Relaxed structures from a DFT study of HfI4 adsorbed on W(110), with half a layer of O in threefold hollows (2×1)

They can include metastable forms and reference structures, such as a clean host or a free molecule. Learned potentials proposed many of the starting structures, and made any amorphous part.

A slab (HfI4O8W64), relaxed in r2SCAN+rVV10 with the first 32 atoms held:
77
Lattice="10.9511 0 0 -3.6504 10.3248 0 0 0 29" pbc="T T F"
W 0.913 1.291 5
W 3.65 1.291 5
W 6.388 1.291 5
W 9.126 1.291 5
W 0 3.872 5
W 2.738 3.872 5
W 5.476 3.872 5
W 8.213 3.872 5
W -0.913 6.453 5
W 1.825 6.453 5
W 4.563 6.453 5
W 7.301 6.453 5
W -1.825 9.034 5
W 0.913 9.034 5
W 3.65 9.034 5
W 6.388 9.034 5
W 0 0 7.235
W 2.738 0 7.235
W 5.476 0 7.235
W 8.213 0 7.235
W -0.913 2.581 7.235
W 1.825 2.581 7.235
W 4.563 2.581 7.235
W 7.301 2.581 7.235
W -1.825 5.162 7.235
W 0.913 5.162 7.235
W 3.65 5.162 7.235
W 6.388 5.162 7.235
W -2.738 7.744 7.235
W 0 7.744 7.235
W 2.738 7.744 7.235
W 5.476 7.744 7.235
W 8.214 3.886 9.45
W 7.286 6.467 9.44
W 6.368 9.042 9.442
W 0.898 1.3 9.498
W 3.648 1.291 9.479
W 6.372 1.307 9.514
W 9.117 1.298 9.454
W 0.003 3.878 9.495
W 2.732 3.881 9.465
W 5.473 3.885 9.493
W -0.916 6.462 9.495
W 1.816 6.468 9.455
W 4.549 6.465 9.497
W -1.834 9.041 9.491
W 0.902 9.05 9.478
W 3.627 9.052 9.507
W 10.821 0.071 11.646
W 7.331 2.569 11.63
W 9.029 5.259 11.649
W 8.106 7.809 11.648
W 1.83 2.55 11.701
W 4.456 2.622 11.719
W 9.93 2.641 11.749
W 0.926 5.14 11.688
W 6.394 5.146 11.67
W 3.55 5.236 11.683
W 0.012 7.705 11.697
W 5.493 7.712 11.699
W 2.642 7.809 11.666
W -0.948 10.274 11.712
W 4.58 10.282 11.697
W 5.304 0.061 11.814
O -0.47 6.066 12.844
O 5.04 6.095 12.846
O -1.443 8.602 12.842
O 1.299 0.863 12.856
O 0.498 3.526 12.854
O 4.086 8.624 12.851
O 7.03 0.898 13.019
O 6.087 3.549 12.969
I 3.321 3.314 14.318
Hf 6.02 2.051 14.351
I 8.893 3.011 14.461
I 1.013 9.859 14.602
I 6.08 2.433 17.073

A slab (HfI4O8W64), relaxed in r2SCAN+rVV10 with the first 32 atoms held:
77
Lattice="10.9511 0 0 -3.6504 10.3248 0 0 0 29" pbc="T T F"
W 0.913 1.291 5
W 3.65 1.291 5
W 6.388 1.291 5
W 9.126 1.291 5
W 0 3.872 5
W 2.738 3.872 5
W 5.476 3.872 5
W 8.213 3.872 5
W -0.913 6.453 5
W 1.825 6.453 5
W 4.563 6.453 5
W 7.301 6.453 5
W -1.825 9.034 5
W 0.913 9.034 5
W 3.65 9.034 5
W 6.388 9.034 5
W 0 0 7.235
W 2.738 0 7.235
W 5.476 0 7.235
W 8.213 0 7.235
W -0.913 2.581 7.235
W 1.825 2.581 7.235
W 4.563 2.581 7.235
W 7.301 2.581 7.235
W -1.825 5.162 7.235
W 0.913 5.162 7.235
W 3.65 5.162 7.235
W 6.388 5.162 7.235
W -2.738 7.744 7.235
W 0 7.744 7.235
W 2.738 7.744 7.235
W 5.476 7.744 7.235
W 9.105 1.299 9.442
W 6.373 9.049 9.439
W 0.904 1.297 9.491
W 3.64 1.307 9.478
W 6.365 1.308 9.507
W -0.014 3.881 9.498
W 2.735 3.872 9.479
W 5.46 3.888 9.514
W 8.204 3.879 9.454
W -0.909 6.46 9.495
W 1.819 6.462 9.465
W 4.56 6.467 9.493
W 7.301 6.467 9.45
W -1.829 9.043 9.496
W 0.903 9.049 9.455
W 3.636 9.046 9.497
W 10.844 0.065 11.649
W 9.909 2.654 11.646
W 6.418 5.15 11.63
W 8.116 7.841 11.649
W 5.379 0.066 11.666
W 1.79 2.53 11.712
W 7.318 2.54 11.698
W 0.918 5.131 11.7
W 3.544 5.205 11.718
W 9.017 5.222 11.749
W 0.013 7.721 11.687
W 5.481 7.728 11.669
W 2.637 7.819 11.683
W -0.9 10.286 11.698
W 4.58 10.294 11.699
W 4.392 2.643 11.814
O 1.295 0.859 12.842
O -1.382 8.646 12.844
O 4.127 8.676 12.846
O 6.823 0.88 12.851
O 0.387 3.444 12.856
O -0.414 6.107 12.854
O 6.118 3.479 13.021
O 5.173 6.13 12.967
I 2.409 5.894 14.321
Hf 5.107 4.634 14.351
I 7.98 5.602 14.458
I 3.745 2.122 14.6
I 5.172 5.011 17.074

A slab (HfI4O8W64), relaxed in r2SCAN+rVV10 with the first 32 atoms held:
77
Lattice="10.9511 0 0 -3.6504 10.3248 0 0 0 29" pbc="T T F"
W 0.913 1.291 5
W 3.65 1.291 5
W 6.388 1.291 5
W 9.126 1.291 5
W 0 3.872 5
W 2.738 3.872 5
W 5.476 3.872 5
W 8.213 3.872 5
W -0.913 6.453 5
W 1.825 6.453 5
W 4.563 6.453 5
W 7.301 6.453 5
W -1.825 9.034 5
W 0.913 9.034 5
W 3.65 9.034 5
W 6.388 9.034 5
W 0 0 7.235
W 2.738 0 7.235
W 5.476 0 7.235
W 8.213 0 7.235
W -0.913 2.581 7.235
W 1.825 2.581 7.235
W 4.563 2.581 7.235
W 7.301 2.581 7.235
W -1.825 5.162 7.235
W 0.913 5.162 7.235
W 3.65 5.162 7.235
W 6.388 5.162 7.235
W -2.738 7.744 7.235
W 0 7.744 7.235
W 2.738 7.744 7.235
W 5.476 7.744 7.235
W 0.906 9.041 9.45
W 0.905 1.306 9.499
W 3.636 1.307 9.453
W 6.381 1.296 9.498
W 9.114 1.304 9.453
W -0.014 3.881 9.498
W 2.721 3.887 9.463
W 5.458 3.88 9.5
W 8.202 3.874 9.45
W -0.93 6.464 9.506
W 1.814 6.455 9.474
W 4.552 6.46 9.498
W 7.284 6.465 9.454
W 3.647 9.043 9.493
W -1.833 9.054 9.495
W 6.379 9.055 9.466
W 5.374 0.062 11.663
W 10.846 0.093 11.691
W 7.33 2.545 11.707
W 1.833 2.554 11.705
W 4.472 2.659 11.667
W 9.945 2.675 11.657
W 6.417 5.123 11.681
W 3.563 5.19 11.707
W 9.004 5.27 11.67
W 0.024 7.741 11.655
W 5.451 7.712 11.677
W 2.607 7.816 11.717
W 8.094 7.818 11.695
W -0.908 10.294 11.689
W 4.564 10.305 11.691
W 0.915 5.146 11.764
O 6.793 0.901 12.842
O 5.905 3.462 12.842
O 5.12 6.052 12.839
O 4.089 8.7 12.847
O 1.404 0.94 12.856
O 0.418 3.442 12.875
O -0.485 6.039 13.017
O -1.221 8.646 12.998
I 2.436 5.966 14.153
Hf -1.59 7.089 14.345
I 6.917 8.665 14.313
I 8.103 4.877 15.361
I -0.15 8.242 16.327

A slab (HfI4O8W64), relaxed in rev-vdW-DF2 with the first 32 atoms held:
77
Lattice="10.9873 0 0 -3.6624 10.3589 0 0 0 29.0957" pbc="T T F"
W 0.916 1.295 5.017
W 3.662 1.295 5.017
W 6.409 1.295 5.017
W 9.156 1.295 5.017
W 0 3.885 5.017
W 2.747 3.885 5.017
W 5.494 3.885 5.017
W 8.24 3.885 5.017
W -0.916 6.474 5.017
W 1.831 6.474 5.017
W 4.578 6.474 5.017
W 7.325 6.474 5.017
W -1.831 9.064 5.017
W 0.916 9.064 5.017
W 3.662 9.064 5.017
W 6.409 9.064 5.017
W 0 0 7.259
W 2.747 0 7.259
W 5.494 0 7.259
W 8.24 0 7.259
W -0.916 2.59 7.259
W 1.831 2.59 7.259
W 4.578 2.59 7.259
W 7.325 2.59 7.259
W -1.831 5.179 7.259
W 0.916 5.179 7.259
W 3.662 5.179 7.259
W 6.409 5.179 7.259
W -2.747 7.77 7.259
W 0 7.77 7.259
W 2.747 7.77 7.259
W 5.494 7.77 7.259
W 0.906 1.301 9.52
W 3.652 1.311 9.507
W 6.386 1.312 9.536
W 9.134 1.304 9.472
W -0.015 3.894 9.528
W 2.744 3.886 9.507
W 5.475 3.899 9.542
W 8.23 3.893 9.483
W -0.913 6.479 9.525
W 1.825 6.484 9.493
W 4.574 6.487 9.521
W 7.325 6.49 9.479
W -1.835 9.073 9.526
W 0.905 9.079 9.484
W 3.648 9.075 9.527
W 6.394 9.08 9.469
W 5.393 0.069 11.703
W 10.877 0.073 11.687
W 1.792 2.541 11.744
W 7.336 2.551 11.732
W 9.938 2.668 11.687
W 0.917 5.149 11.733
W 6.43 5.168 11.662
W 0.011 7.748 11.722
W 2.644 7.849 11.717
W 5.495 7.757 11.702
W 8.141 7.874 11.687
W -0.907 10.323 11.732
W 4.592 10.333 11.733
W 3.555 5.222 11.755
W 9.042 5.244 11.784
W 4.404 2.654 11.85
O 1.305 0.866 12.89
O 6.848 0.886 12.897
O 0.393 3.46 12.902
O -0.414 6.127 12.9
O -1.383 8.677 12.891
O 4.141 8.708 12.89
O 5.194 6.162 13.012
O 6.138 3.495 13.061
Hf 5.134 4.661 14.405
I 2.422 5.902 14.371
I 8.013 5.608 14.509
I 3.771 2.139 14.65
I 5.193 5.051 17.13

A slab (HfI4O8W64), relaxed in vdW-DF2 with the first 32 atoms held:
77
Lattice="11.2424 0 0 -3.7475 10.5994 0 0 0 29.7714" pbc="T T F"
W 0.937 1.325 5.133
W 3.747 1.325 5.133
W 6.558 1.325 5.133
W 9.369 1.325 5.133
W 0 3.975 5.133
W 2.811 3.975 5.133
W 5.622 3.975 5.133
W 8.431 3.975 5.133
W -0.937 6.625 5.133
W 1.873 6.625 5.133
W 4.684 6.625 5.133
W 7.495 6.625 5.133
W -1.874 9.274 5.133
W 0.937 9.274 5.133
W 3.747 9.274 5.133
W 6.558 9.274 5.133
W 0 0 7.428
W 2.811 0 7.428
W 5.622 0 7.428
W 8.431 0 7.428
W -0.937 2.65 7.428
W 1.873 2.65 7.428
W 4.684 2.65 7.428
W 7.495 2.65 7.428
W -1.874 5.299 7.428
W 0.937 5.299 7.428
W 3.747 5.299 7.428
W 6.558 5.299 7.428
W -2.811 7.95 7.428
W 0 7.95 7.428
W 2.811 7.95 7.428
W 5.622 7.95 7.428
W 0.927 1.332 9.744
W 3.736 1.343 9.729
W 9.345 1.333 9.697
W 2.809 3.979 9.729
W 8.421 3.986 9.705
W -0.932 6.632 9.748
W 1.869 6.635 9.711
W 7.497 6.642 9.697
W -1.875 9.286 9.748
W 0.926 9.293 9.702
W 6.539 9.29 9.696
W 6.537 1.344 9.763
W -0.015 3.988 9.751
W 5.6 3.989 9.773
W 4.684 6.636 9.756
W 3.736 9.286 9.754
W 6.596 5.287 11.928
W 5.507 0.072 11.975
W 11.12 0.071 11.967
W 1.844 2.587 12.012
W 7.515 2.61 12.014
W 10.149 2.725 11.958
W 0.948 5.255 11.993
W 3.599 5.346 12.037
W 0.038 7.919 11.995
W 5.643 7.917 11.999
W 2.712 8.039 11.969
W 8.327 8.057 11.952
W -0.91 10.555 12.009
W 4.716 10.565 12.018
W 4.485 2.707 12.12
W 9.23 5.365 12.067
O 1.344 0.883 13.169
O 7.01 0.905 13.174
O 0.404 3.53 13.167
O -0.403 6.265 13.172
O -1.417 8.862 13.162
O 4.232 8.89 13.173
O 6.245 3.619 13.327
O 5.344 6.236 13.351
Hf 5.315 4.757 14.847
I 2.545 5.928 14.918
I 8.301 5.567 15.001
I 4.068 2.099 15.137
I 5.437 5.141 17.627
